Relaxed structures from a DFT study of P on Ga's site at the As core of the 90° Shockley partial in GaAs (F-43m)

They can include metastable forms and reference structures, such as a clean host or a free molecule. Learned potentials proposed many of the starting structures, and made any amorphous part.

The defect in the perfect supercell (As288Ga287P, charge -1), relaxed in r2SCAN:
576
Lattice="20.8284 -19.6372 0 20.8284 19.6372 0 0 0 16.0337" pbc="T T T"
As 20.828 -17.182 -0.001
Ga 23.142 -16.365 0
As 16.2 -13.908 0
As 23.141 -13.911 0
Ga 18.514 -13.09 0.001
Ga 25.454 -13.093 0
As 11.571 -10.636 -0.001
As 18.514 -10.636 0
As 25.455 -10.638 0
Ga 13.885 -9.818 0
Ga 20.828 -9.818 0
Ga 27.768 -9.819 0.001
As 13.885 -7.364 -0.001
As 20.827 -7.364 -0.001
As 27.756 -7.365 0.006
Ga 9.257 -6.545 0
Ga 16.199 -6.546 0
Ga 23.14 -6.546 0.001
Ga 30.065 -6.543 0.015
As 9.257 -4.091 -0.001
As 16.2 -4.092 -0.001
As 23.142 -4.092 0
As 30.083 -4.09 0
As 37.03 -4.089 0.001
Ga 4.629 -3.273 0
Ga 11.571 -3.273 0
Ga 18.514 -3.274 0
Ga 25.456 -3.272 0.001
Ga 32.39 -3.255 0.017
As 4.629 -0.819 -0.001
As 11.572 -0.819 -0.001
As 18.514 -0.82 -0.001
As 25.457 -0.818 0
As 32.395 -0.804 0.006
As 39.344 -0.817 -0.001
Ga 0.001 0 0
Ga 6.943 -0.001 0
Ga 13.885 -0.001 0
Ga 20.828 -0.001 0
Ga 27.77 0.001 0.001
Ga 34.714 0.003 0.001
As 6.943 2.453 -0.001
As 13.886 2.453 -0.001
As 20.828 2.454 -0.001
As 27.771 2.455 0
As 34.715 2.457 0
Ga 9.257 3.271 0
Ga 16.201 3.27 0
Ga 23.142 3.273 0
Ga 30.085 3.276 0.001
Ga 37.029 3.276 0.001
As 9.256 5.725 -0.001
As 16.201 5.724 0
As 23.143 5.727 -0.001
As 30.085 5.729 -0.001
Ga 11.57 6.542 0.001
Ga 18.515 6.544 0
Ga 25.456 6.546 0
Ga 32.399 6.547 0
As 11.57 8.998 0.001
As 18.516 8.999 0
As 25.457 9 -0.001
Ga 13.888 9.8 0.001
Ga 20.83 9.819 0
Ga 27.771 9.82 0
As 13.916 12.251 0.048
As 20.832 12.273 0
As 27.772 12.274 -0.001
Ga 16.218 13.095 0.002
Ga 23.145 13.092 0
As 23.144 15.546 -0.001
Ga 18.517 16.366 0.001
Ga 19.671 -16.364 2.005
As 19.671 -13.91 2.004
As 26.614 -13.91 2.004
Ga 15.042 -13.09 2.005
Ga 21.984 -13.092 2.005
As 15.042 -10.636 2.004
As 21.984 -10.638 2.004
As 28.927 -10.638 2.004
Ga 10.414 -9.818 2.004
Ga 17.356 -9.818 2.004
Ga 24.297 -9.819 2.005
As 10.415 -7.364 2.003
As 17.355 -7.364 2.004
As 24.29 -7.365 2.008
As 31.24 -7.366 2.005
Ga 12.728 -6.545 2.004
Ga 19.669 -6.546 2.004
Ga 26.601 -6.546 2.01
Ga 33.55 -6.542 2.016
As 5.787 -4.091 2.003
As 12.729 -4.091 2.003
As 19.671 -4.093 2.003
As 26.612 -4.091 2.006
As 33.558 -4.088 2.006
Ga 8.1 -3.273 2.004
Ga 15.042 -3.273 2.004
Ga 21.984 -3.273 2.005
Ga 28.926 -3.271 2.006
Ga 35.873 -3.27 2.007
As 1.159 -0.818 2.004
As 8.101 -0.819 2.004
As 15.043 -0.819 2.003
As 21.985 -0.819 2.003
As 28.927 -0.816 2.006
As 35.871 -0.816 2.004
Ga 3.472 0 2.004
Ga 10.414 -0.001 2.005
Ga 17.357 -0.002 2.004
Ga 24.299 0 2.005
Ga 31.238 0.012 2.01
Ga 38.186 0.001 2.005
As 3.472 2.455 2.004
As 10.415 2.453 2.004
As 17.358 2.452 2.003
As 24.3 2.454 2.003
As 31.24 2.464 2.008
As 38.185 2.455 2.004
Ga 5.785 3.273 2.004
Ga 12.728 3.271 2.005
Ga 19.671 3.272 2.004
Ga 26.613 3.273 2.004
Ga 33.556 3.276 2.005
As 12.729 5.725 2.004
As 19.672 5.726 2.003
As 26.614 5.728 2.003
As 33.557 5.729 2.004
Ga 8.099 6.545 2.004
Ga 15.046 6.538 2.009
Ga 21.986 6.546 2.004
Ga 28.927 6.548 2.004
As 15.046 8.991 2.007
As 21.987 9 2.003
As 28.928 9.002 2.003
Ga 10.412 9.816 2.006
Ga 17.357 9.818 2.004
Ga 24.3 9.819 2.004
As 17.367 12.273 2.007
As 24.302 12.273 2.003
Ga 19.68 13.091 2.009
Ga 26.615 13.092 2.004
As 19.674 15.546 2.004
Ga 21.987 16.365 2.004
As 20.829 -17.183 4.008
Ga 23.143 -16.364 4.009
As 16.199 -13.91 4.008
As 23.143 -13.91 4.008
Ga 18.512 -13.092 4.009
Ga 25.457 -13.091 4.009
As 11.571 -10.636 4.008
As 18.512 -10.638 4.008
As 25.456 -10.637 4.008
Ga 13.885 -9.818 4.008
Ga 20.826 -9.819 4.009
Ga 27.77 -9.818 4.009
As 13.885 -7.364 4.007
As 20.823 -7.365 4.01
As 27.768 -7.364 4.009
Ga 9.258 -6.545 4.008
Ga 16.198 -6.546 4.008
Ga 23.135 -6.546 4.011
Ga 30.083 -6.546 4.011
As 9.258 -4.091 4.008
As 16.2 -4.092 4.008
As 23.141 -4.092 4.009
As 30.085 -4.091 4.009
As 37.03 -4.091 4.009
Ga 4.629 -3.272 4.008
Ga 11.572 -3.273 4.008
Ga 18.514 -3.274 4.008
Ga 25.455 -3.272 4.01
Ga 32.398 -3.271 4.011
As 4.63 -0.818 4.008
As 11.572 -0.819 4.008
As 18.515 -0.821 4.007
As 25.455 -0.818 4.009
As 32.398 -0.816 4.009
As 39.343 -0.818 4.008
Ga 0.001 0 4.009
Ga 6.943 0 4.009
Ga 13.886 -0.001 4.008
Ga 20.828 -0.001 4.008
Ga 27.769 0.001 4.01
Ga 34.712 0.001 4.009
As 6.943 2.454 4.008
As 13.887 2.453 4.008
As 20.829 2.454 4.007
As 27.77 2.455 4.008
As 34.713 2.455 4.008
Ga 9.257 3.272 4.008
Ga 16.202 3.267 4.01
Ga 23.143 3.273 4.008
Ga 30.083 3.279 4.011
Ga 37.027 3.273 4.008
As 9.257 5.727 4.008
As 16.203 5.72 4.011
As 23.144 5.727 4.007
As 30.084 5.732 4.009
Ga 11.571 6.544 4.009
Ga 18.515 6.544 4.009
Ga 25.457 6.546 4.008
Ga 32.398 6.548 4.009
As 11.572 8.999 4.008
As 18.516 8.999 4.007
As 25.458 9 4.007
Ga 13.886 9.818 4.007
Ga 20.83 9.818 4.009
Ga 27.771 9.82 4.008
As 13.887 12.272 4.01
As 20.836 12.272 4.011
As 27.774 12.274 4.007
Ga 16.201 13.091 4.007
Ga 23.148 13.092 4.01
As 23.144 15.546 4.008
Ga 18.515 16.365 4.009
Ga 19.671 -16.364 6.013
As 19.671 -13.91 6.012
As 26.614 -13.91 6.012
Ga 15.041 -13.091 6.013
Ga 21.984 -13.092 6.013
As 15.042 -10.637 6.012
As 21.984 -10.637 6.012
As 28.928 -10.637 6.013
Ga 10.414 -9.817 6.013
Ga 17.355 -9.819 6.013
Ga 24.298 -9.818 6.013
As 10.415 -7.363 6.012
As 17.353 -7.365 6.012
As 24.297 -7.364 6.012
As 31.242 -7.364 6.014
Ga 12.728 -6.545 6.013
Ga 19.666 -6.546 6.013
Ga 26.612 -6.546 6.013
Ga 33.558 -6.547 6.013
As 5.787 -4.091 6.012
As 12.729 -4.092 6.012
As 19.671 -4.092 6.012
As 26.613 -4.091 6.013
As 33.556 -4.091 6.014
Ga 8.101 -3.272 6.013
Ga 15.042 -3.274 6.013
Ga 21.984 -3.273 6.013
Ga 28.927 -3.272 6.014
Ga 35.87 -3.272 6.013
As 1.158 -0.818 6.012
As 8.101 -0.818 6.012
As 15.043 -0.82 6.012
As 21.985 -0.819 6.012
As 28.927 -0.818 6.013
As 35.871 -0.818 6.012
Ga 3.472 0 6.013
Ga 10.415 0 6.013
Ga 17.358 -0.005 6.012
Ga 24.298 0.001 6.013
Ga 31.241 0.001 6.014
Ga 38.185 0 6.013
As 17.36 2.447 6.011
As 3.472 2.455 6.012
As 10.415 2.454 6.012
As 24.299 2.455 6.012
As 31.241 2.456 6.013
As 38.185 2.455 6.012
Ga 5.786 3.273 6.013
Ga 12.729 3.272 6.013
Ga 19.672 3.271 6.012
Ga 26.613 3.274 6.013
Ga 33.555 3.274 6.013
As 12.73 5.726 6.012
As 19.673 5.725 6.011
As 26.614 5.728 6.012
As 33.556 5.728 6.012
Ga 8.1 6.546 6.013
Ga 15.044 6.543 6.013
Ga 21.987 6.545 6.012
Ga 28.926 6.551 6.013
As 15.044 8.998 6.011
As 21.988 8.999 6.011
As 28.928 9.004 6.012
Ga 10.413 9.819 6.013
Ga 17.358 9.818 6.012
Ga 24.301 9.819 6.012
As 17.36 12.273 6.011
As 24.307 12.273 6.011
Ga 19.674 13.091 6.013
Ga 26.619 13.092 6.012
As 19.673 15.546 6.012
Ga 21.987 16.365 6.013
As 20.828 -17.183 8.016
Ga 23.142 -16.364 8.017
As 16.199 -13.91 8.016
As 23.142 -13.91 8.016
Ga 18.513 -13.092 8.017
Ga 25.456 -13.091 8.017
As 11.571 -10.636 8.016
As 18.513 -10.637 8.016
As 25.456 -10.637 8.016
Ga 13.885 -9.818 8.017
Ga 20.827 -9.819 8.017
Ga 27.77 -9.818 8.017
As 13.884 -7.364 8.016
As 20.824 -7.365 8.015
As 27.768 -7.364 8.017
Ga 9.258 -6.545 8.017
Ga 16.198 -6.546 8.017
Ga 23.136 -6.546 8.015
Ga 30.083 -6.546 8.018
As 9.258 -4.091 8.016
As 16.199 -4.092 8.016
As 23.142 -4.092 8.016
As 30.085 -4.091 8.017
As 37.03 -4.092 8.015
Ga 4.63 -3.272 8.017
Ga 11.571 -3.273 8.017
Ga 18.514 -3.275 8.017
Ga 25.455 -3.272 8.017
Ga 32.398 -3.271 8.018
As 4.63 -0.818 8.016
As 11.572 -0.819 8.016
As 18.514 -0.821 8.017
As 25.456 -0.818 8.016
As 32.398 -0.816 8.017
As 39.343 -0.818 8.016
Ga 0 0 8.017
Ga 6.944 0 8.017
Ga 13.886 -0.001 8.017
Ga 20.827 -0.001 8.017
Ga 27.77 0.001 8.017
Ga 34.713 0.001 8.017
As 6.944 2.455 8.016
As 13.887 2.453 8.016
As 20.829 2.453 8.016
As 27.771 2.455 8.016
As 34.713 2.455 8.016
Ga 9.258 3.272 8.017
Ga 16.202 3.266 8.014
Ga 23.142 3.273 8.017
Ga 30.083 3.278 8.015
Ga 37.027 3.273 8.017
As 9.258 5.727 8.016
As 16.204 5.719 8.012
As 23.143 5.727 8.017
As 30.084 5.731 8.015
Ga 11.572 6.544 8.017
Ga 18.515 6.544 8.015
Ga 25.457 6.546 8.017
Ga 32.399 6.547 8.017
As 11.573 8.999 8.015
As 18.517 8.999 8.014
As 25.458 9 8.016
Ga 13.887 9.817 8.016
Ga 20.831 9.818 8.015
Ga 27.771 9.821 8.017
As 13.887 12.272 8.013
As 20.838 12.272 8.012
As 27.773 12.274 8.017
Ga 16.201 13.091 8.016
Ga 23.15 13.092 8.014
As 23.145 15.546 8.016
Ga 18.515 16.365 8.017
Ga 19.671 -16.364 10.021
As 19.67 -13.91 10.02
As 26.614 -13.91 10.021
Ga 15.042 -13.09 10.021
Ga 21.984 -13.092 10.021
As 15.042 -10.636 10.02
As 21.984 -10.638 10.02
As 28.927 -10.638 10.021
Ga 10.414 -9.818 10.021
Ga 17.356 -9.818 10.021
Ga 24.297 -9.819 10.021
As 10.415 -7.364 10.021
As 17.355 -7.364 10.02
As 24.291 -7.365 10.018
As 31.242 -7.366 10.021
Ga 12.728 -6.545 10.021
Ga 19.669 -6.546 10.021
Ga 26.602 -6.546 10.018
Ga 33.555 -6.544 10.011
As 5.787 -4.091 10.021
As 12.729 -4.091 10.02
As 19.671 -4.093 10.021
As 26.612 -4.091 10.02
As 33.559 -4.09 10.021
Ga 8.1 -3.273 10.021
Ga 15.043 -3.273 10.021
Ga 21.984 -3.273 10.021
Ga 28.926 -3.272 10.021
Ga 35.873 -3.271 10.019
As 1.159 -0.818 10.02
As 8.101 -0.819 10.021
As 15.043 -0.819 10.021
As 21.985 -0.819 10.021
As 28.928 -0.817 10.02
As 35.871 -0.817 10.021
Ga 3.472 0 10.02
Ga 10.414 -0.001 10.021
Ga 17.357 -0.002 10.022
Ga 24.299 0 10.021
Ga 31.239 0.011 10.018
Ga 38.186 0.001 10.021
As 3.472 2.455 10.02
As 10.415 2.453 10.02
As 17.358 2.452 10.02
As 24.3 2.454 10.021
As 31.24 2.463 10.018
As 38.185 2.455 10.021
Ga 5.785 3.273 10.021
Ga 12.729 3.271 10.02
Ga 19.672 3.272 10.021
Ga 26.613 3.273 10.021
Ga 33.556 3.275 10.021
As 12.729 5.725 10.02
As 19.672 5.726 10.02
As 26.614 5.728 10.02
As 33.557 5.729 10.02
Ga 8.099 6.545 10.021
Ga 15.047 6.536 10.015
Ga 21.986 6.546 10.021
Ga 28.927 6.548 10.021
As 15.048 8.988 10.013
As 21.987 9 10.02
As 28.928 9.002 10.02
Ga 10.413 9.816 10.019
Ga 17.359 9.817 10.019
Ga 24.301 9.819 10.021
As 17.37 12.272 10.012
As 24.303 12.273 10.02
Ga 19.682 13.091 10.015
Ga 26.616 13.092 10.021
As 19.674 15.546 10.02
Ga 21.987 16.365 10.02
As 20.829 -17.182 12.025
Ga 23.142 -16.364 12.025
As 16.2 -13.908 12.024
As 23.142 -13.91 12.024
Ga 18.514 -13.091 12.025
Ga 25.455 -13.092 12.025
As 11.571 -10.636 12.025
As 18.513 -10.637 12.024
As 25.456 -10.638 12.024
Ga 13.885 -9.818 12.025
Ga 20.827 -9.819 12.025
Ga 27.769 -9.819 12.026
As 13.886 -7.364 12.025
As 20.826 -7.365 12.025
As 27.759 -7.365 12.02
Ga 9.258 -6.545 12.025
Ga 16.199 -6.546 12.025
Ga 23.139 -6.546 12.025
Ga 30.07 -6.545 12.016
As 9.258 -4.091 12.025
As 16.2 -4.092 12.025
As 23.142 -4.092 12.025
As 30.084 -4.091 12.026
As 37.03 -4.09 12.023
Ga 4.629 -3.272 12.025
Ga 11.571 -3.273 12.025
Ga 18.514 -3.274 12.025
Ga 25.455 -3.272 12.025
Ga 32.393 -3.259 12.015
As 4.628 -0.819 12.024
As 11.572 -0.819 12.025
As 18.515 -0.82 12.025
As 25.456 -0.818 12.025
As 32.396 -0.807 12.021
As 39.344 -0.817 12.025
Ga 0.001 0.001 12.025
Ga 6.942 -0.001 12.025
Ga 13.885 -0.001 12.025
Ga 20.828 -0.001 12.026
Ga 27.77 0.001 12.025
Ga 34.714 0.002 12.025
As 6.942 2.453 12.025
As 13.886 2.453 12.024
As 20.829 2.454 12.025
As 27.771 2.455 12.025
As 34.714 2.457 12.024
Ga 9.257 3.271 12.025
Ga 16.201 3.27 12.025
Ga 23.143 3.273 12.025
Ga 30.084 3.276 12.025
Ga 37.028 3.275 12.025
As 9.256 5.725 12.025
As 16.201 5.724 12.024
As 23.143 5.727 12.025
As 30.085 5.73 12.025
Ga 11.57 6.543 12.025
Ga 18.514 6.544 12.025
Ga 25.457 6.546 12.025
Ga 32.399 6.547 12.025
As 11.571 8.998 12.023
As 18.516 8.998 12.023
As 25.458 9 12.024
Ga 13.891 9.797 12.018
Ga 20.83 9.819 12.025
Ga 27.771 9.82 12.025
As 13.924 12.246 11.975
As 20.831 12.273 12.024
As 27.773 12.274 12.025
Ga 16.222 13.093 12.018
Ga 23.145 13.091 12.025
As 23.144 15.546 12.024
Ga 18.517 16.366 12.025
Ga 19.674 -16.359 14.029
As 19.673 -13.906 14.029
As 26.608 -13.917 14.029
Ga 15.042 -13.091 14.03
Ga 21.986 -13.089 14.029
As 15.043 -10.637 14.029
As 21.986 -10.636 14.029
As 28.919 -10.649 14.03
Ga 10.414 -9.818 14.029
Ga 17.356 -9.818 14.03
Ga 24.299 -9.818 14.03
As 10.415 -7.364 14.029
As 17.356 -7.364 14.029
As 24.297 -7.364 14.029
As 31.17 -7.392 14.035
Ga 12.728 -6.546 14.029
Ga 19.669 -6.546 14.03
Ga 26.611 -6.546 14.03
P 33.549 -6.537 14.037
As 5.786 -4.091 14.028
As 12.729 -4.091 14.029
As 19.672 -4.092 14.029
As 26.612 -4.091 14.03
As 33.559 -4.01 14.035
Ga 8.1 -3.272 14.029
Ga 15.043 -3.273 14.029
Ga 21.985 -3.273 14.03
Ga 28.925 -3.27 14.03
Ga 35.888 -3.256 14.029
As 1.157 -0.82 14.029
As 8.1 -0.819 14.029
As 15.043 -0.819 14.029
As 21.986 -0.819 14.029
As 28.928 -0.817 14.029
As 35.879 -0.805 14.029
Ga 3.47 -0.002 14.03
Ga 10.414 0 14.029
Ga 17.357 -0.002 14.029
Ga 24.299 0 14.03
Ga 31.241 0.004 14.03
Ga 38.192 0.012 14.03
As 3.469 2.451 14.029
As 10.414 2.454 14.029
As 17.358 2.452 14.029
As 24.3 2.454 14.029
As 31.241 2.457 14.029
As 38.19 2.463 14.029
Ga 5.782 3.268 14.03
Ga 12.728 3.271 14.029
Ga 19.671 3.272 14.029
Ga 26.614 3.273 14.03
Ga 33.556 3.274 14.03
As 12.729 5.726 14.029
As 19.672 5.726 14.028
As 26.614 5.728 14.029
As 33.557 5.728 14.029
Ga 8.091 6.536 14.03
Ga 15.044 6.541 14.03
Ga 21.985 6.545 14.029
Ga 28.928 6.548 14.03
As 15.047 8.995 14.027
As 21.986 9 14.028
As 28.928 9.002 14.029
Ga 10.405 9.798 14.03
Ga 17.361 9.815 14.028
Ga 24.3 9.819 14.029
As 17.362 12.27 14.028
As 24.302 12.273 14.028
Ga 19.676 13.091 14.03
Ga 26.615 13.092 14.029
As 19.672 15.546 14.029
Ga 21.986 16.364 14.029
